Relaxed structures: F-43m ZnS(110) on Pbca HfO2(010)

4 cells of ZnS(110) on 3 of HfO2(010), with [001] along [001]; the film is strained by −0.5% and −2.9% in the plane and +1.7% along its normal. The learned potential PET-MAD placed the film on the substrate, for up to three pairs of terminations. DFT then relaxed up to 6 Å on each side of the interface, with the rest of the substrate held and the rest of the film rigid, and the same atoms of each slab alone.

The interface (48 Hf, 96 O, 40 S and 40 Zn atoms), relaxed in r2SCAN+rVV10:
224
Lattice="0 5.2138 0 -15.1111 0 0 0 0 51.84" pbc="T T F"
O -13.054 3.417 6.808
O -8.017 3.417 6.808
O -2.98 3.417 6.808
O -10.538 4.408 6.81
O -5.501 4.408 6.81
O -0.464 4.408 6.81
Hf -11.42 2.945 7.816
Hf -6.383 2.945 7.816
Hf -1.346 2.945 7.816
Hf -13.939 4.876 7.815
Hf -8.902 4.876 7.815
Hf -3.865 4.876 7.815
O -12.625 1.197 8.623
O -7.588 1.197 8.623
O -2.551 1.197 8.623
O -10.107 1.41 8.624
O -5.07 1.41 8.624
O -0.033 1.41 8.624
O -15.073 3.901 9.237
O -12.554 3.921 9.236
O -10.036 3.901 9.237
O -7.517 3.921 9.236
O -4.999 3.901 9.237
O -2.48 3.921 9.236
Hf -11.321 0.232 10.071
Hf -6.284 0.232 10.071
Hf -1.247 0.232 10.071
Hf -13.84 2.375 10.071
Hf -8.803 2.375 10.071
Hf -3.766 2.375 10.071
O -14.477 0.657 11.014
O -9.44 0.657 11.014
O -4.403 0.657 11.014
O -11.959 1.951 11.015
O -6.922 1.951 11.015
O -1.885 1.951 11.015
O -14.456 3.249 11.83
O -9.419 3.249 11.83
O -4.382 3.249 11.83
O -11.938 4.573 11.829
O -6.901 4.573 11.829
O -1.864 4.573 11.829
Hf -11.304 2.79 12.771
Hf -6.267 2.79 12.771
Hf -1.23 2.79 12.771
Hf -13.823 5.031 12.771
Hf -8.786 5.031 12.771
Hf -3.749 5.031 12.771
O -10.086 1.242 13.685
O -5.049 1.242 13.685
O -0.012 1.242 13.685
O -12.605 1.365 13.685
O -7.568 1.365 13.685
O -2.531 1.365 13.685
O -12.58 3.849 14.153
O -7.543 3.849 14.153
O -2.506 3.849 14.153
O -15.099 3.972 14.153
O -10.062 3.972 14.153
O -5.025 3.972 14.153
Hf -11.362 0.183 15.067
Hf -6.325 0.183 15.067
Hf -1.288 0.183 15.067
Hf -13.881 2.424 15.067
Hf -8.844 2.424 15.067
Hf -3.807 2.424 15.067
O -13.255 0.645 16.001
O -8.218 0.645 16.001
O -3.181 0.645 16.001
O -10.736 1.962 16.001
O -5.699 1.962 16.001
O -0.662 1.962 16.001
O -13.255 3.252 16.821
O -8.218 3.252 16.821
O -3.181 3.252 16.821
O -10.736 4.569 16.821
O -5.699 4.569 16.821
O -0.662 4.569 16.821
Hf -11.362 2.79 17.755
Hf -6.325 2.79 17.755
Hf -1.288 2.79 17.755
Hf -13.881 5.031 17.755
Hf -8.844 5.031 17.755
Hf -3.807 5.031 17.755
O -12.58 1.242 18.668
O -7.543 1.242 18.668
O -2.506 1.242 18.668
O -15.099 1.365 18.668
O -10.062 1.365 18.668
O -5.025 1.365 18.668
O -10.086 3.849 19.137
O -5.049 3.849 19.137
O -0.012 3.849 19.137
O -12.605 3.972 19.137
O -7.568 3.972 19.137
O -2.531 3.972 19.137
Hf -11.304 0.183 20.051
Hf -6.267 0.183 20.051
Hf -1.23 0.183 20.051
Hf -13.823 2.424 20.051
Hf -8.786 2.424 20.051
Hf -3.749 2.424 20.051
O -14.445 0.639 20.974
O -9.415 0.64 20.982
O -4.38 0.65 21.009
O -11.937 1.958 21.019
O -6.891 1.965 20.968
O -1.852 1.965 20.978
O -9.444 3.246 21.816
O -14.447 3.258 21.802
O -4.367 3.255 21.808
O -6.907 4.54 21.772
O -11.938 4.565 21.809
O -1.881 4.563 21.798
Hf -6.234 2.795 22.72
Hf -1.261 2.819 22.729
Hf -13.807 5.028 22.726
Hf -8.808 5.002 22.734
Hf -11.318 2.842 22.785
Hf -3.767 5.003 22.78
O -7.51 1.286 23.547
O -15.093 1.282 23.584
O -10.069 1.295 23.641
O -2.493 1.302 23.636
O -12.577 1.34 23.679
O -5.016 1.262 23.661
O -7.545 3.817 24.077
O -0.012 4.006 24.086
O -2.514 3.819 24.18
O -12.597 3.91 24.222
O -5.042 3.944 24.188
O -10.077 4.036 24.198
Hf -8.775 2.345 24.897
Hf -13.932 2.417 24.929
Hf -1.263 0.255 25.04
Hf -6.382 0.217 25.071
Hf -3.791 2.312 25.086
Hf -11.355 0.371 25.21
O -7.88 1.03 26.008
O -0.342 1.698 26.012
O -2.719 1.039 26.146
O -5.316 1.481 26.132
O -10.269 1.734 26.13
O -12.829 1.372 26.213
S -7.403 3.75 27.342
S -14.923 4.067 27.325
S -3.608 3.735 27.401
Zn -1.583 2.436 27.492
S -11.232 4.138 27.487
Zn -9.494 2.617 27.749
Zn -13.001 2.662 27.739
Zn -5.542 2.477 27.783
Zn -7.427 5.048 29.289
Zn -3.567 5.059 29.32
S -1.718 1.219 29.435
Zn -14.93 5.151 29.368
Zn -11.214 0.03 29.504
S -5.509 1.091 29.542
S -9.265 1.244 29.509
S -13.094 1.33 29.555
S -3.611 3.836 31.34
S -14.974 3.883 31.341
S -7.386 3.856 31.333
Zn -9.259 2.548 31.422
Zn -5.502 2.509 31.381
Zn -1.731 2.507 31.366
S -11.164 3.866 31.367
Zn -13.086 2.599 31.464
S -13.061 1.233 33.304
S -9.284 1.233 33.304
S -5.506 1.233 33.304
S -1.728 1.233 33.304
Zn -14.95 5.122 33.304
Zn -11.172 5.122 33.304
Zn -7.395 5.122 33.304
Zn -3.617 5.122 33.304
Zn -13.061 2.515 35.236
Zn -9.284 2.515 35.236
Zn -5.506 2.515 35.236
Zn -1.728 2.515 35.236
S -14.95 3.84 35.236
S -11.172 3.84 35.236
S -7.395 3.84 35.236
S -3.617 3.84 35.236
S -13.061 1.233 37.167
S -9.284 1.233 37.167
S -5.506 1.233 37.167
S -1.728 1.233 37.167
Zn -14.95 5.122 37.167
Zn -11.172 5.122 37.167
Zn -7.395 5.122 37.167
Zn -3.617 5.122 37.167
Zn -13.061 2.515 39.098
Zn -9.284 2.515 39.098
Zn -5.506 2.515 39.098
Zn -1.728 2.515 39.098
S -14.95 3.84 39.098
S -11.172 3.84 39.098
S -7.395 3.84 39.098
S -3.617 3.84 39.098
Zn -14.949 5.135 40.999
Zn -11.172 5.135 40.999
Zn -7.394 5.135 40.999
Zn -3.616 5.135 40.999
S -13.06 1.254 41.051
S -9.282 1.254 41.051
S -5.505 1.254 41.051
S -1.727 1.254 41.051
S -14.95 3.837 42.926
S -11.172 3.837 42.926
S -7.394 3.837 42.926
S -3.617 3.837 42.926
Zn -13.061 2.504 43.042
Zn -9.283 2.504 43.042
Zn -5.505 2.504 43.042
Zn -1.727 2.504 43.042
Zn -14.955 0.287 44.458
Zn -11.177 0.287 44.458
Zn -7.399 0.287 44.458
Zn -3.621 0.287 44.458
S -13.065 1.338 45.03
S -9.287 1.338 45.03
S -5.509 1.338 45.03
S -1.732 1.338 45.03

The strained slab of F-43m ZnS(110) alone (40 S and 40 Zn atoms), relaxed in r2SCAN+rVV10:
80
Lattice="0 5.2138 0 -15.1111 0 0 0 0 30.72" pbc="T T F"
S -14.947 3.932 6.53
S -11.17 3.933 6.53
S -7.392 3.934 6.529
S -3.614 3.932 6.532
Zn -13.06 2.882 7.102
Zn -9.282 2.883 7.104
Zn -5.505 2.883 7.104
Zn -1.727 2.882 7.102
Zn -14.945 5.098 8.52
Zn -11.166 5.098 8.52
Zn -7.388 5.098 8.52
Zn -3.611 5.099 8.52
S -13.055 1.218 8.637
S -9.277 1.217 8.638
S -5.5 1.217 8.638
S -1.722 1.219 8.638
S -14.943 3.847 10.514
S -11.167 3.847 10.513
S -7.389 3.847 10.514
S -3.611 3.848 10.513
Zn -13.055 2.516 10.563
Zn -9.278 2.516 10.563
Zn -5.5 2.516 10.563
Zn -1.721 2.517 10.563
S -13.056 1.218 12.465
S -9.278 1.218 12.465
S -5.5 1.218 12.465
S -1.722 1.218 12.465
Zn -14.945 5.107 12.465
Zn -11.167 5.107 12.465
Zn -7.389 5.107 12.465
Zn -3.611 5.107 12.465
Zn -13.056 2.5 14.396
Zn -9.278 2.5 14.396
Zn -5.5 2.5 14.396
Zn -1.722 2.5 14.396
S -14.944 3.825 14.396
S -11.167 3.825 14.396
S -7.389 3.825 14.396
S -3.611 3.825 14.396
S -13.056 1.218 16.328
S -9.278 1.218 16.328
S -5.5 1.218 16.328
S -1.722 1.218 16.328
Zn -14.945 5.107 16.328
Zn -11.167 5.107 16.328
Zn -7.389 5.107 16.328
Zn -3.611 5.107 16.328
Zn -13.056 2.5 18.259
Zn -9.278 2.5 18.259
Zn -5.5 2.5 18.259
Zn -1.722 2.5 18.259
S -14.944 3.825 18.259
S -11.167 3.825 18.259
S -7.389 3.825 18.259
S -3.611 3.825 18.259
S -13.055 1.239 20.212
S -9.277 1.239 20.212
S -5.499 1.239 20.212
S -1.721 1.239 20.212
Zn -14.944 5.12 20.159
Zn -11.166 5.12 20.159
Zn -7.388 5.12 20.159
Zn -3.61 5.12 20.159
S -14.944 3.822 22.087
S -11.166 3.822 22.087
S -7.389 3.822 22.087
S -3.611 3.822 22.087
Zn -13.055 2.489 22.203
Zn -9.277 2.489 22.203
Zn -5.499 2.489 22.203
Zn -1.722 2.489 22.203
Zn -14.949 0.273 23.619
Zn -11.171 0.273 23.619
Zn -7.393 0.273 23.619
Zn -3.616 0.273 23.619
S -13.059 1.324 24.191
S -9.281 1.324 24.191
S -5.504 1.324 24.191
S -1.726 1.324 24.191
